Relaxed structures: R32 Ni3S2(01-12) on Cc BiScO3(010)

4 cells of Ni3S2(01-12) on 1 of BiScO3(010), with [21-3-2] along [100]; the film is strained by +3.3% and +0.0% in the plane and −1.3% along its normal. The learned potential PET-MAD placed the film on the substrate, for up to three pairs of terminations. DFT then relaxed up to 6 Å on each side of the interface, with the rest of the substrate held and the rest of the film rigid, and the same atoms of each slab alone.

The interface (28 Bi, 60 Ni, 84 O, 40 S and 28 Sc atoms), relaxed in r2SCAN+rVV10:
240
Lattice="9.8554 0 0 3.1643 9.5394 0 0 0 48" pbc="T T F"
O 7.744 7.409 7.043
O 2.59 7.514 7.093
O 6.696 0.191 7.377
O 5.26 9.184 7.406
O 3.398 2.335 7.839
Bi 4.428 7.354 7.93
Bi 7.872 9.281 7.89
O 6.529 4.521 8.091
Sc 11.245 8.618 8.23
Sc 7.896 6.057 8.417
Sc 1.803 1.287 8.489
Bi 7.828 2.641 8.633
Sc 4.739 3.571 8.557
O 9.546 0.689 8.732
Bi 11.278 4.926 8.755
O 10.018 6.947 8.829
O 9.033 4.473 9.233
O 5.853 2.31 9.634
O 3.651 4.884 9.569
O 1.302 2.957 9.75
O 3.156 7.679 9.823
O 7.553 7.339 9.983
O 2.153 0.262 10.201
O 10.587 9.199 10.249
Bi 9.796 0.09 10.792
O 8.321 2.323 10.797
O 11.109 5.437 10.875
Bi 9.661 7.333 10.941
Sc 9.81 3.663 11.205
Sc 3.261 6.061 11.242
Sc 6.537 1.275 11.296
Sc 6.406 8.463 11.328
Bi 3.117 2.504 11.572
O 4.633 0.48 11.683
Bi 6.526 4.78 11.67
O 5.16 6.797 11.72
O 1.119 2.531 12.509
O 3.684 4.45 12.498
O 8.568 4.82 12.476
O 6.078 2.873 12.553
O 2.702 7.301 12.93
O 7.661 7.643 12.886
O 5.266 9.22 12.941
O 6.986 0.05 12.963
Bi 4.948 0.025 13.816
O 3.53 2.054 13.767
O 6.171 5.288 13.77
Bi 4.718 7.301 13.833
Sc 4.845 3.665 14.138
Sc 1.598 1.283 14.176
Sc 8.108 6.053 14.159
Sc 11.355 8.434 14.196
Bi 8.063 2.531 14.501
Bi 1.602 4.795 14.518
O 9.517 0.518 14.564
O 10.04 6.824 14.567
O 6.047 2.531 15.404
O 1.151 2.873 15.448
O 8.611 4.45 15.393
O 3.641 4.82 15.371
O 7.629 7.301 15.825
O 2.733 7.643 15.781
O 10.193 9.22 15.836
O 2.059 0.05 15.858
Bi 0.02 0.025 16.712
O 8.457 2.054 16.663
O 11.099 5.288 16.666
Bi 9.646 7.301 16.729
Sc 9.773 3.665 17.034
Sc 6.526 1.283 17.071
Sc 3.18 6.053 17.054
Sc 6.427 8.434 17.092
Bi 3.136 2.531 17.397
Bi 6.53 4.795 17.413
O 4.589 0.518 17.46
O 5.112 6.824 17.462
O 1.119 2.531 18.3
O 6.078 2.873 18.344
O 3.684 4.45 18.289
O 8.568 4.82 18.267
O 2.702 7.301 18.721
O 7.661 7.643 18.677
O 5.266 9.22 18.732
O 6.986 0.05 18.754
Bi 4.948 0.025 19.608
O 3.53 2.054 19.558
O 6.171 5.288 19.561
Bi 4.718 7.301 19.624
Sc 4.845 3.665 19.929
Sc 8.108 6.053 19.95
Sc 1.598 1.283 19.967
Sc 11.355 8.434 19.987
Bi 8.063 2.531 20.292
Bi 1.602 4.795 20.309
O 9.517 0.518 20.355
O 10.04 6.824 20.358
O 6.047 2.531 21.196
O 1.151 2.873 21.24
O 8.611 4.45 21.184
O 3.641 4.82 21.162
O 7.613 7.314 21.614
O 2.694 7.637 21.594
O 10.189 9.234 21.626
O 2.055 0.06 21.686
O 8.476 2.042 22.421
O 11.091 5.269 22.444
Bi 9.861 0.042 22.481
Bi 9.635 7.312 22.495
Sc 9.795 3.64 22.823
Sc 6.546 1.306 22.884
Sc 3.125 6.043 22.893
Sc 6.43 8.434 22.925
Bi 3.204 2.538 23.136
O 4.613 0.515 23.237
Bi 6.509 4.832 23.168
O 5.019 6.921 23.321
O 1.135 2.329 23.918
O 6.083 2.938 24.036
O 3.761 4.458 24.008
O 8.596 4.891 23.965
O 7.699 7.645 24.425
O 7.019 0.152 24.605
O 2.607 7.225 24.655
O 5.5 9.153 24.777
O 3.542 2.049 25.278
O 6.223 5.375 25.312
Bi 4.88 0.049 25.407
Bi 4.723 7.194 25.481
Sc 1.54 1.31 25.624
Sc 8.229 6.027 25.592
Sc 4.864 3.643 25.676
Sc 11.308 8.483 25.723
O 9.641 0.28 26.191
Bi 8.214 2.549 26.262
O 9.682 7.379 26.31
O 1.109 2.927 26.703
O 6.112 2.48 26.784
O 8.747 4.596 26.931
O 3.861 4.92 26.878
Bi 11.461 5.028 26.861
Ni 8.862 0.654 27.914
Ni 8.832 7.787 27.953
Ni 2.072 2.725 28.297
Ni 5.138 5.098 28.292
Ni 6.028 2.841 28.654
Ni 9.236 5.237 28.651
Ni 2.738 0.417 28.828
Ni 12.332 7.778 28.907
S 3.853 9.459 29.235
S 7.308 1.147 29.344
S 3.898 2.281 29.313
S 10.375 7.072 29.322
S 7.22 8.286 29.299
S 7.012 4.728 29.352
S 3.767 6.102 29.537
S 10.45 3.606 29.57
Ni 9.382 1.777 30.082
Ni 5.974 6.548 30.096
Ni 9.276 8.919 30.077
Ni 2.712 4.185 30.154
Ni 4.057 0.631 30.831
Ni 7.208 3.007 30.783
Ni 10.444 5.406 30.822
Ni 3.961 7.849 30.855
Ni 7.703 0.617 31.509
Ni 7.613 7.768 31.501
Ni 1.075 2.991 31.604
Ni 4.333 5.412 31.573
S 5.665 0.027 32.204
S 2.396 1.266 32.232
S 8.861 2.416 32.208
S 5.617 3.656 32.229
S 8.867 6.048 32.241
S 5.582 7.214 32.231
S 12.158 8.442 32.234
S 2.279 4.823 32.253
Ni 4.472 1.849 32.912
Ni 7.703 4.23 32.897
Ni 10.97 6.633 32.906
Ni 4.388 9.025 32.931
Ni 8.97 0.676 33.634
Ni 2.369 3.061 33.634
Ni 5.624 5.446 33.634
Ni 8.879 7.83 33.634
Ni 2.819 0.667 34.352
Ni 6.074 3.052 34.352
Ni 9.329 5.437 34.352
Ni 2.729 7.822 34.352
S 0.767 0.077 35.033
S 4.022 2.462 35.033
S 7.277 4.847 35.033
S 10.532 7.232 35.033
S 7.348 1.304 35.051
S 10.603 3.689 35.051
S 4.002 6.074 35.051
S 7.257 8.458 35.051
Ni 9.42 1.893 35.724
Ni 2.819 4.277 35.724
Ni 6.074 6.662 35.724
Ni 9.329 9.047 35.724
Ni 4.097 0.727 36.466
Ni 7.352 3.112 36.466
Ni 10.607 5.497 36.466
Ni 4.007 7.882 36.466
Ni 7.788 0.688 37.157
Ni 1.187 3.073 37.157
Ni 4.442 5.458 37.157
Ni 7.697 7.843 37.157
S 5.746 0.104 37.828
S 9.001 2.489 37.828
S 2.4 4.874 37.828
S 5.655 7.259 37.828
S 2.521 1.364 37.891
S 5.776 3.749 37.891
S 9.031 6.134 37.891
S 12.286 8.519 37.891
Ni 4.616 1.966 38.585
Ni 7.871 4.351 38.585
Ni 11.126 6.736 38.585
Ni 4.525 9.121 38.585
Ni 9.04 0.725 39.252
Ni 2.439 3.11 39.252
Ni 5.694 5.495 39.252
Ni 8.949 7.879 39.252
Ni 3.036 0.79 40.1
Ni 6.291 3.175 40.1
Ni 9.546 5.56 40.1
Ni 2.946 7.945 40.1
S 0.907 0.289 40.618
S 4.162 2.674 40.618
S 7.417 5.059 40.618
S 10.672 7.444 40.618
S 7.739 1.661 40.859
S 10.994 4.046 40.859
S 4.393 6.431 40.859
S 7.648 8.815 40.859
Ni 9.875 2.245 40.951
Ni 3.275 4.63 40.951
Ni 6.529 7.015 40.951
Ni 9.784 9.4 40.951

The strained slab of R32 Ni3S2(01-12) alone (60 Ni and 40 S atoms), relaxed in r2SCAN+rVV10:
100
Lattice="9.8554 0 0 3.1643 9.5394 0 0 0 25.92" pbc="T T F"
S 6.706 3.98 6.79
S 7.639 0.97 7.321
S 4.121 9.51 7.3
Ni 3.084 0.168 7.398
Ni 5.839 1.99 7.577
S 10.395 3.802 7.634
Ni 1.605 1.956 7.74
S 4.039 6.048 7.682
S 10.767 7.313 7.725
S 7.183 7.893 7.667
S 3.7 2.299 7.785
Ni 4.848 4.105 7.776
Ni 6.38 5.929 7.802
Ni 8.418 4.399 7.915
Ni 8.802 6.697 8.076
Ni 12.088 9.024 8.208
Ni 9.456 9.087 8.32
Ni 9.148 2.018 8.46
Ni 2.585 4.224 8.475
Ni 4.844 7.867 8.72
Ni 2.528 6.779 9.128
Ni 4.254 0.872 9.308
Ni 10.354 5.313 9.264
Ni 7.114 3.024 9.356
Ni 4.464 5.458 9.899
Ni 7.607 7.877 9.905
Ni 7.678 0.669 10.014
Ni 1.048 2.996 10.008
S 2.296 4.836 10.63
S 12.177 8.492 10.645
S 5.703 0.082 10.687
S 2.418 1.309 10.685
S 8.865 2.467 10.671
S 5.601 3.709 10.701
S 8.857 6.089 10.657
S 5.607 7.267 10.725
Ni 10.991 6.635 11.315
Ni 4.378 9.014 11.272
Ni 4.493 1.9 11.41
Ni 7.727 4.275 11.357
Ni 8.98 0.718 12.069
Ni 2.379 3.103 12.069
Ni 5.634 5.488 12.069
Ni 8.889 7.873 12.069
Ni 2.829 0.71 12.787
Ni 6.084 3.095 12.787
Ni 9.339 5.479 12.787
Ni 2.739 7.864 12.787
S 0.777 0.119 13.468
S 7.358 1.346 13.486
S 4.032 2.504 13.468
S 10.613 3.731 13.486
S 7.287 4.889 13.468
S 4.013 6.116 13.486
S 10.542 7.274 13.468
S 7.267 8.501 13.486
Ni 9.43 1.935 14.159
Ni 2.829 4.32 14.159
Ni 6.084 6.705 14.159
Ni 9.339 9.089 14.159
Ni 4.107 0.77 14.9
Ni 7.362 3.155 14.9
Ni 10.617 5.539 14.9
Ni 4.017 7.924 14.9
Ni 7.798 0.73 15.592
Ni 1.197 3.115 15.592
Ni 4.452 5.5 15.592
Ni 7.707 7.885 15.592
S 5.756 0.146 16.262
S 2.531 1.406 16.325
S 9.011 2.531 16.262
S 5.786 3.791 16.325
S 2.41 4.916 16.262
S 9.041 6.176 16.325
S 5.665 7.301 16.262
S 12.296 8.561 16.325
Ni 4.626 2.009 17.02
Ni 7.881 4.394 17.02
Ni 11.136 6.778 17.02
Ni 4.535 9.163 17.02
Ni 9.05 0.767 17.687
Ni 2.449 3.152 17.687
Ni 5.704 5.537 17.687
Ni 8.959 7.922 17.687
Ni 3.047 0.832 18.535
Ni 6.301 3.217 18.535
Ni 9.556 5.602 18.535
Ni 2.956 7.987 18.535
S 0.917 0.331 19.053
S 4.172 2.716 19.053
S 7.427 5.101 19.053
S 10.682 7.486 19.053
S 7.749 1.703 19.294
S 11.004 4.088 19.294
S 4.403 6.473 19.294
S 7.658 8.857 19.294
Ni 9.885 2.288 19.386
Ni 3.285 4.673 19.386
Ni 6.54 7.057 19.386
Ni 9.794 9.442 19.386

The interface (28 Bi, 60 Ni, 84 O, 40 S and 28 Sc atoms), relaxed in r2SCAN+rVV10:
240
Lattice="9.8554 0 0 3.1643 9.5394 0 0 0 48" pbc="T T F"
O 7.744 7.409 7.256
O 2.59 7.514 7.306
O 6.696 0.191 7.591
O 5.26 9.184 7.62
O 3.398 2.335 8.053
Bi 4.428 7.354 8.144
Bi 7.872 9.281 8.104
O 6.529 4.521 8.304
Sc 11.245 8.618 8.444
Sc 7.896 6.057 8.631
Sc 1.803 1.287 8.703
Bi 7.828 2.641 8.847
Sc 4.739 3.571 8.77
O 9.546 0.689 8.945
Bi 11.278 4.926 8.968
O 10.018 6.947 9.042
O 9.033 4.473 9.447
O 5.853 2.31 9.847
O 3.651 4.884 9.782
O 1.302 2.957 9.963
O 3.156 7.679 10.036
O 7.553 7.339 10.197
O 2.153 0.262 10.415
O 10.587 9.199 10.462
Bi 9.796 0.09 11.006
O 8.321 2.323 11.01
O 11.109 5.437 11.089
Bi 9.661 7.333 11.154
Sc 9.81 3.663 11.418
Sc 6.537 1.275 11.51
Sc 3.261 6.061 11.455
Sc 6.406 8.463 11.541
Bi 3.117 2.504 11.786
O 4.633 0.48 11.897
Bi 6.526 4.78 11.883
O 5.16 6.797 11.933
O 1.119 2.531 12.722
O 3.684 4.45 12.711
O 8.568 4.82 12.689
O 6.078 2.873 12.766
O 2.702 7.301 13.143
O 7.661 7.643 13.099
O 6.986 0.05 13.176
O 5.266 9.22 13.154
Bi 4.948 0.025 14.03
O 3.53 2.054 13.981
O 6.171 5.288 13.984
Bi 4.718 7.301 14.047
Sc 1.598 1.283 14.389
Sc 4.845 3.665 14.352
Sc 8.108 6.053 14.372
Sc 11.355 8.434 14.41
Bi 8.063 2.531 14.714
Bi 1.602 4.795 14.731
O 9.517 0.518 14.778
O 10.04 6.824 14.78
O 6.047 2.531 15.618
O 8.611 4.45 15.607
O 3.641 4.82 15.585
O 1.151 2.873 15.662
O 7.629 7.301 16.039
O 2.733 7.643 15.995
O 2.059 0.05 16.072
O 10.193 9.22 16.05
Bi 0.02 0.025 16.926
O 8.457 2.054 16.876
O 11.099 5.288 16.879
Bi 9.646 7.301 16.942
Sc 9.773 3.665 17.247
Sc 6.526 1.283 17.285
Sc 3.18 6.053 17.268
Sc 6.427 8.434 17.305
Bi 3.136 2.531 17.61
Bi 6.53 4.795 17.627
O 4.589 0.518 17.673
O 5.112 6.824 17.676
O 1.119 2.531 18.514
O 3.684 4.45 18.502
O 8.568 4.82 18.48
O 6.078 2.873 18.558
O 2.702 7.301 18.934
O 7.661 7.643 18.89
O 5.266 9.22 18.946
O 6.986 0.05 18.968
Bi 4.948 0.025 19.821
O 3.53 2.054 19.772
O 6.171 5.288 19.775
Bi 4.718 7.301 19.838
Sc 4.845 3.665 20.143
Sc 1.598 1.283 20.18
Sc 8.108 6.053 20.163
Sc 11.355 8.434 20.201
Bi 8.063 2.531 20.506
Bi 1.602 4.795 20.522
O 9.517 0.518 20.569
O 10.04 6.824 20.572
O 6.047 2.531 21.409
O 8.611 4.45 21.398
O 3.641 4.82 21.376
O 1.151 2.873 21.453
O 7.622 7.294 21.842
O 2.742 7.632 21.779
O 2.064 0.055 21.902
O 10.22 9.209 21.854
Bi 0.009 0.025 22.701
O 8.47 2.043 22.653
O 11.109 5.285 22.668
Bi 9.633 7.284 22.741
Sc 9.783 3.664 23.007
Sc 6.525 1.259 23.059
Sc 3.184 6.056 23.071
Sc 6.442 8.42 23.141
Bi 3.189 2.506 23.329
O 4.63 0.486 23.423
Bi 6.505 4.851 23.432
O 5.073 6.895 23.506
O 3.89 4.402 24.13
O 1.142 2.444 24.17
O 8.584 4.854 24.217
O 6.206 2.905 24.346
O 7.638 7.552 24.715
O 7.044 0.177 24.804
O 2.67 7.277 24.782
O 5.575 9.244 24.979
O 3.58 2.074 25.469
Bi 4.751 0.048 25.633
O 6.218 5.297 25.597
Bi 4.795 7.169 25.705
Sc 1.491 1.358 25.866
Bi 8.011 2.395 25.907
Sc 11.36 8.507 25.884
Sc 4.84 3.654 25.962
Sc 8.267 5.984 25.954
O 9.563 0.462 26.138
Bi 11.309 5.027 26.166
O 9.988 7.035 26.236
O 3.6 5.175 26.647
O 6.113 2.265 26.929
O 1.383 3.039 26.921
O 8.89 4.266 26.904
Ni 9.843 3.135 28.167
Ni 6.681 1.267 28.434
Ni 3.573 5.721 28.465
Ni 6.546 8.196 28.56
S 4.641 0.401 28.924
S 11.27 5.379 28.914
S 7.908 6.525 28.996
S 4.562 7.575 28.982
S 11.131 8.944 28.983
S 1.401 1.633 29.095
S 4.809 4.058 29.119
S 8.031 2.831 29.234
Ni 3.507 2.223 29.646
Ni 10.011 7.073 29.571
Ni 6.865 4.622 29.696
Ni 3.403 9.341 29.662
Ni 1.423 3.527 30.319
Ni 8.032 1.047 30.465
Ni 4.753 5.851 30.493
Ni 8.021 8.258 30.458
Ni 8.451 5.858 31.119
Ni 11.651 8.198 31.113
Ni 1.865 1.063 31.155
Ni 5.157 3.427 31.167
S 9.7 0.449 31.833
S 3.078 2.864 31.776
S 9.72 4.119 31.83
S 3.102 6.484 31.846
S 9.633 7.639 31.828
S 6.41 1.706 31.884
S 6.404 5.259 31.852
S 6.364 8.873 31.857
Ni 8.549 2.287 32.507
Ni 1.938 4.678 32.489
Ni 5.209 7.064 32.533
Ni 8.45 9.44 32.536
Ni 3.172 1.116 33.223
Ni 6.448 3.496 33.246
Ni 9.701 5.884 33.227
Ni 3.082 8.255 33.225
Ni 6.896 1.101 33.959
Ni 10.151 3.486 33.959
Ni 3.55 5.871 33.959
Ni 6.805 8.256 33.959
S 4.843 0.511 34.64
S 8.098 2.896 34.64
S 11.353 5.281 34.64
S 4.753 7.666 34.64
S 1.569 1.738 34.658
S 4.824 4.122 34.658
S 8.079 6.507 34.658
S 11.334 8.892 34.658
Ni 3.64 2.326 35.331
Ni 6.895 4.711 35.331
Ni 10.15 7.096 35.331
Ni 3.55 9.481 35.331
Ni 8.15 1.133 36.06
Ni 1.549 3.518 36.06
Ni 4.804 5.902 36.06
Ni 8.059 8.287 36.06
Ni 2.015 1.137 36.787
Ni 5.27 3.522 36.787
Ni 8.525 5.907 36.787
Ni 11.78 8.291 36.787
S 9.821 0.551 37.456
S 6.546 1.814 37.464
S 3.22 2.936 37.456
S 9.801 4.199 37.464
S 6.475 5.321 37.456
S 3.2 6.583 37.464
S 9.73 7.705 37.456
S 6.455 8.968 37.464
Ni 5.349 0.009 38.121
Ni 8.604 2.394 38.121
Ni 2.003 4.779 38.121
Ni 5.258 7.163 38.121
Ni 3.289 1.238 38.966
Ni 6.543 3.623 38.966
Ni 9.798 6.007 38.966
Ni 3.198 8.392 38.966
Ni 6.984 1.171 39.639
Ni 10.239 3.555 39.639
Ni 3.639 5.94 39.639
Ni 6.893 8.325 39.639
Ni 9.628 1.233 40.167
Ni 3.028 3.618 40.167
Ni 6.283 6.003 40.167
Ni 9.538 8.388 40.167
S 4.938 0.429 40.292
S 8.193 2.814 40.292
S 11.448 5.199 40.292
S 4.848 7.583 40.292
S 1.765 2.005 40.536
S 5.02 4.389 40.536
S 8.275 6.774 40.536
S 11.529 9.159 40.536
Ni 5.04 2.381 40.713
Ni 8.295 4.765 40.713
Ni 11.55 7.15 40.713
Ni 4.949 9.535 40.713

The strained slab of R32 Ni3S2(01-12) alone (60 Ni and 40 S atoms), relaxed in r2SCAN+rVV10:
100
Lattice="9.8554 0 0 3.1643 9.5394 0 0 0 25.6" pbc="T T F"
S 4.104 0.3 6.903
S 7.359 2.685 6.903
S 10.614 5.07 6.903
S 4.013 7.455 6.903
Ni 6.118 0.851 7.223
S 1.198 1.822 7.154
Ni 9.373 3.236 7.222
S 4.453 4.207 7.154
Ni 2.772 5.621 7.223
S 7.708 6.592 7.154
Ni 6.027 8.005 7.222
S 10.963 8.977 7.154
Ni 3.454 2.252 7.664
Ni 6.709 4.637 7.664
Ni 9.964 7.021 7.664
Ni 3.363 9.406 7.664
Ni 8.094 1.215 8.518
Ni 1.494 3.6 8.518
Ni 4.749 5.985 8.518
Ni 8.004 8.369 8.518
Ni 1.89 1.074 9.14
Ni 5.145 3.459 9.14
Ni 8.4 5.844 9.14
Ni 11.655 8.228 9.14
S 9.724 0.498 9.885
S 3.123 2.883 9.885
S 6.378 5.268 9.885
S 9.633 7.653 9.885
S 6.475 1.74 9.957
S 9.729 4.125 9.957
S 3.129 6.51 9.957
S 6.384 8.895 9.957
Ni 8.579 2.328 10.62
Ni 1.979 4.713 10.62
Ni 5.234 7.098 10.62
Ni 8.489 9.483 10.62
Ni 3.183 1.146 11.292
Ni 6.438 3.531 11.292
Ni 9.693 5.915 11.292
Ni 3.092 8.3 11.292
Ni 6.915 1.138 12.047
Ni 10.17 3.522 12.047
Ni 3.569 5.907 12.047
Ni 6.824 8.292 12.047
S 4.863 0.547 12.727
S 1.588 1.774 12.746
S 8.118 2.932 12.727
S 4.843 4.159 12.746
S 11.372 5.317 12.727
S 8.098 6.544 12.746
S 4.772 7.702 12.727
S 11.353 8.928 12.746
Ni 3.66 2.363 13.419
Ni 6.915 4.748 13.419
Ni 10.169 7.133 13.419
Ni 3.569 9.517 13.419
Ni 8.169 1.169 14.148
Ni 1.568 3.554 14.148
Ni 4.823 5.939 14.148
Ni 8.078 8.324 14.148
Ni 2.035 1.173 14.875
Ni 5.29 3.558 14.875
Ni 8.544 5.943 14.875
Ni 11.799 8.328 14.875
S 9.84 0.587 15.543
S 3.24 2.972 15.543
S 6.494 5.357 15.543
S 9.749 7.742 15.543
S 6.565 1.85 15.552
S 9.82 4.235 15.552
S 3.219 6.62 15.552
S 6.474 9.005 15.552
Ni 5.368 0.045 16.208
Ni 8.623 2.43 16.208
Ni 2.022 4.815 16.208
Ni 5.277 7.2 16.208
Ni 3.308 1.274 17.054
Ni 6.562 3.659 17.054
Ni 9.818 6.044 17.054
Ni 3.217 8.428 17.054
Ni 7.003 1.207 17.727
Ni 10.258 3.592 17.727
Ni 3.658 5.977 17.727
Ni 6.913 8.361 17.727
Ni 9.647 1.27 18.255
Ni 3.047 3.654 18.255
Ni 6.302 6.039 18.255
Ni 9.557 8.424 18.255
S 4.957 0.465 18.38
S 8.212 2.85 18.38
S 11.467 5.235 18.38
S 4.867 7.62 18.38
S 1.784 2.041 18.624
S 5.039 4.426 18.624
S 8.294 6.81 18.624
S 11.549 9.195 18.624
Ni 1.804 0.032 18.801
Ni 5.059 2.417 18.801
Ni 8.314 4.802 18.801
Ni 11.569 7.186 18.801

The interface (28 Bi, 60 Ni, 84 O, 40 S and 28 Sc atoms), relaxed in r2SCAN+rVV10:
240
Lattice="9.8554 0 0 3.1643 9.5394 0 0 0 48" pbc="T T F"
O 7.744 7.409 6.587
O 2.59 7.514 6.637
O 6.696 0.191 6.921
O 5.26 9.184 6.95
O 3.398 2.335 7.383
Bi 7.872 9.281 7.434
Bi 4.428 7.354 7.474
O 6.529 4.521 7.635
Sc 11.245 8.618 7.774
Sc 1.803 1.287 8.034
Sc 7.896 6.057 7.961
Sc 4.739 3.571 8.101
Bi 7.828 2.641 8.177
O 9.546 0.689 8.276
Bi 11.278 4.926 8.299
O 10.018 6.947 8.373
O 9.033 4.473 8.777
O 3.651 4.884 9.113
O 5.853 2.31 9.178
O 1.302 2.957 9.294
O 3.156 7.679 9.367
O 7.553 7.339 9.527
O 2.153 0.262 9.745
O 10.587 9.199 9.793
Bi 9.796 0.09 10.336
O 8.321 2.323 10.341
O 11.109 5.437 10.419
Bi 9.661 7.333 10.485
Sc 9.81 3.663 10.749
Sc 6.537 1.275 10.84
Sc 3.261 6.061 10.786
Sc 6.406 8.463 10.872
Bi 3.117 2.504 11.116
O 4.633 0.48 11.227
Bi 6.526 4.78 11.214
O 5.16 6.797 11.264
O 3.684 4.45 12.042
O 8.568 4.82 12.02
O 1.119 2.531 12.053
O 6.078 2.873 12.097
O 7.661 7.643 12.43
O 6.986 0.05 12.507
O 2.702 7.301 12.474
O 5.266 9.22 12.485
O 3.53 2.054 13.311
O 6.171 5.288 13.314
Bi 4.948 0.025 13.361
Bi 4.718 7.301 13.377
Sc 1.598 1.283 13.72
Sc 4.845 3.665 13.682
Sc 8.108 6.053 13.703
Sc 11.355 8.434 13.74
Bi 8.063 2.531 14.045
O 9.517 0.518 14.108
Bi 1.602 4.795 14.062
O 10.04 6.824 14.111
O 6.047 2.531 14.949
O 8.611 4.45 14.937
O 3.641 4.82 14.915
O 1.151 2.873 14.993
O 2.733 7.643 15.325
O 2.059 0.05 15.403
O 7.629 7.301 15.369
O 10.193 9.22 15.381
O 8.457 2.054 16.207
O 11.099 5.288 16.21
Bi 0.02 0.025 16.256
Bi 9.646 7.301 16.273
Sc 6.526 1.283 16.615
Sc 9.773 3.665 16.578
Sc 3.18 6.053 16.598
Sc 6.427 8.434 16.636
Bi 3.136 2.531 16.941
O 4.589 0.518 17.004
Bi 6.53 4.795 16.957
O 5.112 6.824 17.007
O 1.119 2.531 17.844
O 3.684 4.45 17.833
O 8.568 4.82 17.811
O 6.078 2.873 17.888
O 7.661 7.643 18.221
O 6.986 0.05 18.298
O 2.702 7.301 18.265
O 5.266 9.22 18.276
O 3.53 2.054 19.103
O 6.171 5.288 19.105
Bi 4.948 0.025 19.152
Bi 4.718 7.301 19.169
Sc 1.598 1.283 19.511
Sc 4.845 3.665 19.473
Sc 8.108 6.053 19.494
Sc 11.355 8.434 19.531
Bi 8.063 2.531 19.836
O 9.517 0.518 19.899
Bi 1.602 4.795 19.853
O 10.04 6.824 19.902
O 6.047 2.531 20.74
O 8.611 4.45 20.729
O 3.641 4.82 20.707
O 1.151 2.873 20.784
O 10.117 9.244 21.113
O 7.612 7.322 21.167
O 2.665 7.651 21.157
O 2.092 0.082 21.27
Bi 9.878 0.071 22.046
O 8.444 2.056 21.976
O 11.111 5.239 22.02
Bi 9.631 7.359 22.07
Sc 9.758 3.638 22.337
Sc 3.214 6.053 22.334
Sc 6.533 1.28 22.42
Sc 6.496 8.425 22.495
O 4.591 0.544 22.748
Bi 3.216 2.514 22.66
Bi 6.532 4.785 22.887
O 4.952 7.09 22.936
O 1.115 2.334 23.459
O 3.679 4.462 23.587
O 5.958 2.873 23.672
O 8.572 4.705 23.729
O 7.099 0.006 23.976
O 7.837 7.61 23.981
O 2.475 6.79 24.174
O 5.825 9.192 24.523
O 3.432 2.119 24.816
O 3.324 9.166 24.838
O 6.186 5.282 24.921
Bi 4.787 0.172 24.97
Bi 11.359 5.014 24.975
Bi 4.638 7.409 25.063
Sc 11.312 8.377 25.112
Sc 1.408 1.277 25.158
Sc 4.679 3.715 25.383
Sc 8.204 6.15 25.412
O 10.158 6.718 25.575
Bi 7.854 2.891 25.71
O 9.769 2.093 26.23
O 3.083 4.804 26.294
O 5.903 2.435 26.648
O 8.461 4.634 26.793
S 7.748 8.028 27.342
S 11.716 9.241 27.514
S 2.333 2.047 27.632
S 5.355 4.952 27.653
Ni 10.016 1.399 27.957
Ni 3.325 4.013 28.034
Ni 9.714 8.626 28.108
Ni 6.437 6.617 28.251
Ni 5.563 3.001 28.55
Ni 8.399 5.061 28.685
Ni 2.149 0.508 29.042
Ni 11.817 7.698 29
Ni 8.113 0.577 29.487
Ni 1.504 2.976 29.457
Ni 4.844 5.354 29.649
Ni 8.075 7.712 29.594
S 10.174 1.093 30.146
S 6.882 2.274 30.135
S 3.638 3.526 30.144
S 10.067 4.635 30.106
S 10.081 8.206 30.244
S 6.969 5.905 30.269
S 3.541 7.031 30.256
S 6.846 9.438 30.31
Ni 4.833 1.725 30.802
Ni 8.038 4.048 30.867
Ni 11.249 6.406 30.896
Ni 4.667 8.833 30.953
Ni 6.873 0.466 31.584
Ni 10.129 2.849 31.572
Ni 3.508 5.236 31.637
Ni 6.794 7.658 31.656
Ni 3.19 0.522 32.346
Ni 6.435 2.86 32.311
Ni 9.665 5.234 32.312
Ni 3.063 7.627 32.348
S 5.253 1.081 33.003
S 1.882 2.212 33.025
S 8.487 3.439 33.001
S 5.136 4.597 33.025
S 11.71 5.809 33.021
S 8.392 6.981 33.025
S 5.126 8.213 33.046
S 11.646 9.366 33.025
Ni 9.665 1.623 33.697
Ni 3.065 4.008 33.697
Ni 6.32 6.393 33.697
Ni 9.575 8.777 33.697
Ni 1.901 0.432 34.427
Ni 5.156 2.817 34.427
Ni 8.411 5.201 34.427
Ni 11.666 7.586 34.427
Ni 8.051 0.44 35.145
Ni 1.451 2.825 35.145
Ni 4.706 5.21 35.145
Ni 7.961 7.595 35.145
S 10.104 1.03 35.825
S 6.778 2.189 35.844
S 3.503 3.415 35.825
S 10.033 4.574 35.844
S 6.758 5.8 35.825
S 3.432 6.958 35.844
S 10.013 8.185 35.825
S 6.687 9.343 35.844
Ni 4.691 1.596 36.525
Ni 7.946 3.981 36.525
Ni 11.201 6.366 36.525
Ni 4.6 8.751 36.525
Ni 6.783 0.408 37.251
Ni 10.038 2.793 37.251
Ni 3.437 5.177 37.251
Ni 6.692 7.562 37.251
Ni 3.062 0.423 37.961
Ni 6.316 2.807 37.961
Ni 9.571 5.192 37.961
Ni 2.971 7.577 37.961
S 5.106 0.965 38.637
S 1.789 2.166 38.645
S 8.361 3.35 38.637
S 5.044 4.551 38.645
S 11.616 5.735 38.637
S 8.299 6.935 38.645
S 5.015 8.12 38.637
S 11.554 9.32 38.645
Ni 9.528 1.653 39.361
Ni 2.928 4.038 39.361
Ni 6.183 6.423 39.361
Ni 9.438 8.807 39.361
Ni 1.628 0.253 39.887
Ni 4.883 2.638 39.887
Ni 8.138 5.023 39.887
Ni 11.392 7.408 39.887
Ni 8.236 0.124 40.766
Ni 1.635 2.509 40.766
Ni 4.89 4.894 40.766
Ni 8.145 7.279 40.766
S 10.115 0.964 41.424
S 3.515 3.349 41.424
S 6.77 5.733 41.424
S 10.025 8.118 41.424
